Relaxed structures from a DFT study of the reaction Si3H8(g) → SiH(SiH3)2* + H* (dissociative adsorption; SiH(SiH3)2 goes to the Ge atom and H to the Si atom) at the two atoms of one dimer (bare Si and bare Ge) on clean Si(001)-2×1

They can include metastable forms and reference structures, such as a clean host or a free molecule. Learned potentials proposed many of the starting structures, and made any amorphous part.

A slab (GeH40Si114), relaxed in r2SCAN+rVV10 with the first 64 atoms held:
155
Lattice="15.3748 0 0 0 15.3748 0 0 0 27.5" pbc="T T F"
H 1.922 0.789 6
H 5.766 0.789 6
H 9.609 0.789 6
H 13.453 0.789 6
H 1.922 3.055 6
H 5.766 3.055 6
H 9.609 3.055 6
H 13.453 3.055 6
H 1.922 4.633 6
H 5.766 4.633 6
H 9.609 4.633 6
H 13.453 4.633 6
H 1.922 6.899 6
H 5.766 6.899 6
H 9.609 6.899 6
H 13.453 6.899 6
H 1.922 8.476 6
H 5.766 8.476 6
H 9.609 8.476 6
H 13.453 8.476 6
H 1.922 10.742 6
H 5.766 10.742 6
H 9.609 10.742 6
H 13.453 10.742 6
H 1.922 12.32 6
H 5.766 12.32 6
H 9.609 12.32 6
H 13.453 12.32 6
H 1.922 14.586 6
H 5.766 14.586 6
H 9.609 14.586 6
H 13.453 14.586 6
Si 1.922 1.922 6.968
Si 5.766 1.922 6.968
Si 9.609 1.922 6.968
Si 13.453 1.922 6.968
Si 1.922 5.766 6.968
Si 5.766 5.766 6.968
Si 9.609 5.766 6.968
Si 13.453 5.766 6.968
Si 1.922 9.609 6.968
Si 5.766 9.609 6.968
Si 9.609 9.609 6.968
Si 13.453 9.609 6.968
Si 1.922 13.453 6.968
Si 5.766 13.453 6.968
Si 9.609 13.453 6.968
Si 13.453 13.453 6.968
Si 0 1.922 8.327
Si 3.844 1.922 8.327
Si 7.687 1.922 8.327
Si 11.531 1.922 8.327
Si 0 5.766 8.327
Si 3.844 5.766 8.327
Si 7.687 5.766 8.327
Si 11.531 5.766 8.327
Si 0 9.609 8.327
Si 3.844 9.609 8.327
Si 7.687 9.609 8.327
Si 11.531 9.609 8.327
Si 0 13.453 8.327
Si 3.844 13.453 8.327
Si 7.687 13.453 8.327
Si 11.531 13.453 8.327
Si 3.91 0 9.682
Si 7.674 0 9.684
Si 11.596 0 9.685
Si 15.359 0 9.687
Si 3.859 3.843 9.684
Si 7.631 3.845 9.684
Si 11.547 3.843 9.689
Si 15.308 3.843 9.682
Si 3.905 7.687 9.678
Si 7.671 7.687 9.682
Si 11.594 7.687 9.681
Si 15.349 7.687 9.681
Si 3.859 11.532 9.684
Si 7.631 11.53 9.684
Si 11.547 11.531 9.689
Si 15.308 11.532 9.682
Si 1.956 0 10.942
Si 9.64 0 10.944
Si 1.888 3.843 10.939
Si 1.945 7.688 10.926
Si 9.64 7.687 10.937
Si 1.888 11.532 10.939
Si 9.583 3.851 10.955
Si 9.583 11.523 10.954
Si 5.798 0 11.14
Si 13.484 0 11.145
Si 5.738 3.841 11.134
Si 13.426 3.843 11.145
Si 5.791 7.688 11.133
Si 13.479 7.688 11.143
Si 5.739 11.533 11.134
Si 13.426 11.532 11.145
Si 1.924 1.923 12.271
Si 9.608 1.922 12.274
Si 1.913 5.772 12.255
Si 9.61 5.777 12.275
Si 1.913 9.603 12.256
Si 9.609 9.598 12.275
Si 1.924 13.452 12.27
Si 9.608 13.452 12.274
Si 5.771 1.923 12.546
Si 5.765 5.763 12.535
Si 5.765 9.612 12.534
Si 5.771 13.452 12.546
Si 13.453 1.921 12.555
Si 13.443 5.766 12.552
Si 13.443 9.609 12.551
Si 13.453 13.454 12.557
Si 3.746 1.817 13.801
Si 11.425 1.81 13.809
Si 0.109 2.026 13.809
Si 7.79 2.03 13.811
Si 0.103 5.66 13.8
Si 7.794 5.677 13.776
Si 3.734 5.875 13.773
Si 11.421 5.884 13.813
Si 3.734 9.502 13.774
Si 11.421 9.492 13.813
Si 0.102 9.713 13.8
Si 7.793 9.698 13.777
Si 0.11 13.347 13.809
Si 7.791 13.343 13.811
Si 3.746 13.56 13.8
Si 11.424 13.566 13.809
Si 1.004 -0.001 14.539
Si 8.669 0 14.548
Si 2.862 3.848 14.527
Si 10.548 3.85 14.509
Si 0.988 7.687 14.542
Si 2.863 11.529 14.527
Si 10.548 11.526 14.509
Si 8.544 7.687 14.715
Si 8.329 3.866 15.234
Si 3.235 7.688 15.238
Si 8.328 11.509 15.235
Si 3.231 0.001 15.26
Si 10.894 0 15.267
Si 0.642 3.848 15.258
Si 0.643 11.526 15.259
Ge 10.933 7.688 15.438
H 5.34 5.193 16.201
H 7.68 7.686 16.248
H 5.345 10.184 16.199
Si 5.606 5.677 17.579
Si 6.82 7.688 17.554
Si 5.61 9.701 17.578
H 6.383 4.658 18.327
H 4.32 5.94 18.272
H 4.323 9.441 18.271
H 6.388 10.719 18.325
H 7.888 7.687 18.59

A slab (GeH40Si114), relaxed in r2SCAN+rVV10 with the first 64 atoms held:
155
Lattice="15.3748 0 0 0 15.3748 0 0 0 27.5" pbc="T T F"
H 1.922 0.789 6
H 5.766 0.789 6
H 9.609 0.789 6
H 13.453 0.789 6
H 1.922 3.055 6
H 5.766 3.055 6
H 9.609 3.055 6
H 13.453 3.055 6
H 1.922 4.633 6
H 5.766 4.633 6
H 9.609 4.633 6
H 13.453 4.633 6
H 1.922 6.899 6
H 5.766 6.899 6
H 9.609 6.899 6
H 13.453 6.899 6
H 1.922 8.476 6
H 5.766 8.476 6
H 9.609 8.476 6
H 13.453 8.476 6
H 1.922 10.742 6
H 5.766 10.742 6
H 9.609 10.742 6
H 13.453 10.742 6
H 1.922 12.32 6
H 5.766 12.32 6
H 9.609 12.32 6
H 13.453 12.32 6
H 1.922 14.586 6
H 5.766 14.586 6
H 9.609 14.586 6
H 13.453 14.586 6
Si 1.922 1.922 6.968
Si 5.766 1.922 6.968
Si 9.609 1.922 6.968
Si 13.453 1.922 6.968
Si 1.922 5.766 6.968
Si 5.766 5.766 6.968
Si 9.609 5.766 6.968
Si 13.453 5.766 6.968
Si 1.922 9.609 6.968
Si 5.766 9.609 6.968
Si 9.609 9.609 6.968
Si 13.453 9.609 6.968
Si 1.922 13.453 6.968
Si 5.766 13.453 6.968
Si 9.609 13.453 6.968
Si 13.453 13.453 6.968
Si 0 1.922 8.327
Si 3.844 1.922 8.327
Si 7.687 1.922 8.327
Si 11.531 1.922 8.327
Si 0 5.766 8.327
Si 3.844 5.766 8.327
Si 7.687 5.766 8.327
Si 11.531 5.766 8.327
Si 0 9.609 8.327
Si 3.844 9.609 8.327
Si 7.687 9.609 8.327
Si 11.531 9.609 8.327
Si 0 13.453 8.327
Si 3.844 13.453 8.327
Si 7.687 13.453 8.327
Si 11.531 13.453 8.327
Si 3.91 0 9.683
Si 7.672 0 9.687
Si 11.592 -0.001 9.683
Si 15.359 0 9.685
Si 3.861 3.843 9.686
Si 7.628 3.845 9.687
Si 11.541 3.843 9.685
Si 15.309 3.842 9.68
Si 3.908 7.687 9.68
Si 7.671 7.687 9.684
Si 11.594 7.686 9.679
Si 15.355 7.688 9.683
Si 3.863 11.531 9.686
Si 7.629 11.53 9.686
Si 11.549 11.534 9.682
Si 15.313 11.532 9.681
Si 1.955 0 10.94
Si 9.64 0.001 10.947
Si 1.888 3.843 10.939
Si 1.951 7.689 10.934
Si 9.641 7.685 10.936
Si 1.893 11.53 10.941
Si 9.587 11.529 10.946
Si 9.579 3.853 10.957
Si 5.795 0 11.145
Si 13.48 -0.001 11.141
Si 5.737 3.843 11.144
Si 13.421 3.84 11.133
Si 5.791 7.686 11.139
Si 13.478 7.689 11.138
Si 5.74 11.531 11.143
Si 13.426 11.534 11.134
Si 1.921 1.922 12.268
Si 9.61 1.923 12.277
Si 1.913 5.769 12.261
Si 9.605 5.777 12.28
Si 1.921 9.606 12.267
Si 9.621 9.605 12.258
Si 1.922 13.453 12.268
Si 9.608 13.452 12.275
Si 13.447 1.92 12.546
Si 13.435 5.76 12.536
Si 5.77 9.606 12.547
Si 13.442 9.616 12.538
Si 13.449 13.452 12.55
Si 5.766 1.922 12.555
Si 5.762 5.766 12.55
Si 5.767 13.453 12.554
Si 3.736 1.817 13.807
Si 11.427 1.814 13.812
Si 0.1 2.023 13.798
Si 7.792 2.027 13.813
Si 0.087 5.652 13.786
Si 7.797 5.679 13.79
Si 3.727 5.872 13.793
Si 11.425 5.876 13.809
Si 3.739 9.502 13.801
Si 11.426 9.503 13.801
Si 0.094 9.719 13.79
Si 7.82 9.695 13.759
Si 0.104 13.343 13.801
Si 7.791 13.341 13.813
Si 3.738 13.562 13.805
Si 11.425 13.561 13.812
Si 2.843 3.845 14.535
Si 10.543 3.849 14.516
Si 0.953 7.682 14.52
Si 2.852 11.532 14.533
Si 10.54 11.526 14.518
Si 0.985 15.372 14.539
Si 8.68 15.372 14.547
Si 8.57 7.69 14.723
Si 8.324 3.86 15.242
Si 3.177 7.683 15.243
Si 8.314 11.502 15.24
Si 3.21 0.001 15.264
Si 10.905 0 15.266
Si 0.615 3.844 15.25
Si 0.628 11.525 15.255
Ge 10.965 7.692 15.422
H 5.926 8.843 15.969
H 8.008 7.649 16.362
H 5.306 5.25 16.47
Si 6.649 8.099 17.027
Si 5.669 6.066 17.655
H 6.662 5.342 18.486
H 4.469 6.372 18.471
H 8.86 9.801 18.531
Si 7.427 9.501 18.747
H 6.621 10.744 18.752
H 7.258 8.788 20.039

A slab (GeH40Si114), relaxed in r2SCAN+rVV10 with the first 64 atoms held:
155
Lattice="15.3748 0 0 0 15.3748 0 0 0 27.5" pbc="T T F"
H 1.922 0.789 6
H 5.766 0.789 6
H 9.609 0.789 6
H 13.453 0.789 6
H 1.922 3.055 6
H 5.766 3.055 6
H 9.609 3.055 6
H 13.453 3.055 6
H 1.922 4.633 6
H 5.766 4.633 6
H 9.609 4.633 6
H 13.453 4.633 6
H 1.922 6.899 6
H 5.766 6.899 6
H 9.609 6.899 6
H 13.453 6.899 6
H 1.922 8.476 6
H 5.766 8.476 6
H 9.609 8.476 6
H 13.453 8.476 6
H 1.922 10.742 6
H 5.766 10.742 6
H 9.609 10.742 6
H 13.453 10.742 6
H 1.922 12.32 6
H 5.766 12.32 6
H 9.609 12.32 6
H 13.453 12.32 6
H 1.922 14.586 6
H 5.766 14.586 6
H 9.609 14.586 6
H 13.453 14.586 6
Si 1.922 1.922 6.968
Si 5.766 1.922 6.968
Si 9.609 1.922 6.968
Si 13.453 1.922 6.968
Si 1.922 5.766 6.968
Si 5.766 5.766 6.968
Si 9.609 5.766 6.968
Si 13.453 5.766 6.968
Si 1.922 9.609 6.968
Si 5.766 9.609 6.968
Si 9.609 9.609 6.968
Si 13.453 9.609 6.968
Si 1.922 13.453 6.968
Si 5.766 13.453 6.968
Si 9.609 13.453 6.968
Si 13.453 13.453 6.968
Si 0 1.922 8.327
Si 3.844 1.922 8.327
Si 7.687 1.922 8.327
Si 11.531 1.922 8.327
Si 0 5.766 8.327
Si 3.844 5.766 8.327
Si 7.687 5.766 8.327
Si 11.531 5.766 8.327
Si 0 9.609 8.327
Si 3.844 9.609 8.327
Si 7.687 9.609 8.327
Si 11.531 9.609 8.327
Si 0 13.453 8.327
Si 3.844 13.453 8.327
Si 7.687 13.453 8.327
Si 11.531 13.453 8.327
Si 3.907 0 9.682
Si 11.593 0 9.683
Si 15.356 0 9.687
Si 3.861 3.843 9.683
Si 7.625 3.846 9.681
Si 11.544 3.845 9.688
Si 15.31 3.843 9.679
Si 3.908 7.687 9.68
Si 7.674 7.688 9.683
Si 11.594 7.687 9.684
Si 15.357 7.687 9.687
Si 3.86 11.532 9.685
Si 7.629 11.53 9.686
Si 11.546 11.53 9.689
Si 15.311 11.532 9.682
Si 7.669 15.372 9.68
Si 1.952 0 10.942
Si 1.891 3.842 10.935
Si 9.574 3.853 10.948
Si 1.954 7.687 10.939
Si 9.639 7.684 10.944
Si 1.89 11.531 10.941
Si 9.633 15.372 10.936
Si 9.581 11.523 10.956
Si 5.795 0 11.138
Si 13.48 0.001 11.145
Si 5.737 3.842 11.136
Si 13.427 3.844 11.137
Si 5.795 7.687 11.134
Si 13.481 7.687 11.146
Si 5.738 11.533 11.139
Si 13.426 11.532 11.142
Si 1.922 1.925 12.268
Si 9.601 1.917 12.252
Si 1.927 5.762 12.262
Si 9.618 5.777 12.281
Si 1.924 9.608 12.268
Si 9.618 9.596 12.283
Si 1.925 13.453 12.269
Si 9.614 13.454 12.272
Si 5.776 1.921 12.543
Si 13.447 1.927 12.55
Si 5.776 5.766 12.538
Si 13.451 5.76 12.55
Si 5.766 9.608 12.54
Si 5.771 13.455 12.547
Si 13.452 9.613 12.552
Si 13.452 13.453 12.554
Si 3.748 1.815 13.793
Si 11.395 1.832 13.762
Si 0.104 2.029 13.803
Si 7.799 2.043 13.802
Si 0.111 5.656 13.794
Si 7.788 5.651 13.808
Si 3.75 5.878 13.79
Si 11.422 5.857 13.795
Si 3.743 9.502 13.799
Si 11.435 9.509 13.819
Si 0.108 9.714 13.804
Si 7.785 9.7 13.8
Si 0.108 13.344 13.805
Si 7.796 13.352 13.803
Si 3.744 13.562 13.801
Si 11.428 13.569 13.813
Si 0.993 0 14.534
Si 8.676 0.013 14.531
Si 2.882 3.848 14.526
Si 0.994 7.684 14.534
Si 8.652 7.674 14.549
Si 2.867 11.532 14.537
Si 10.537 11.536 14.527
Si 10.612 3.845 14.686
Si 10.905 0.028 15.244
Si 0.657 3.846 15.249
Si 8.312 11.525 15.249
Si 3.218 0.005 15.256
Si 8.286 3.845 15.303
Si 3.221 7.685 15.255
Si 0.643 11.529 15.257
Ge 10.942 7.674 15.391
H 13.247 2.656 16.04
H 11.199 3.915 16.339
H 13.914 6.238 16.541
Si 12.499 3.42 17.065
Si 13.532 5.42 17.719
H 10.2 1.75 18.462
H 14.728 5.076 18.526
H 12.561 6.163 18.56
H 12.42 0.808 18.835
Si 11.618 2.051 18.761
H 11.71 2.787 20.048
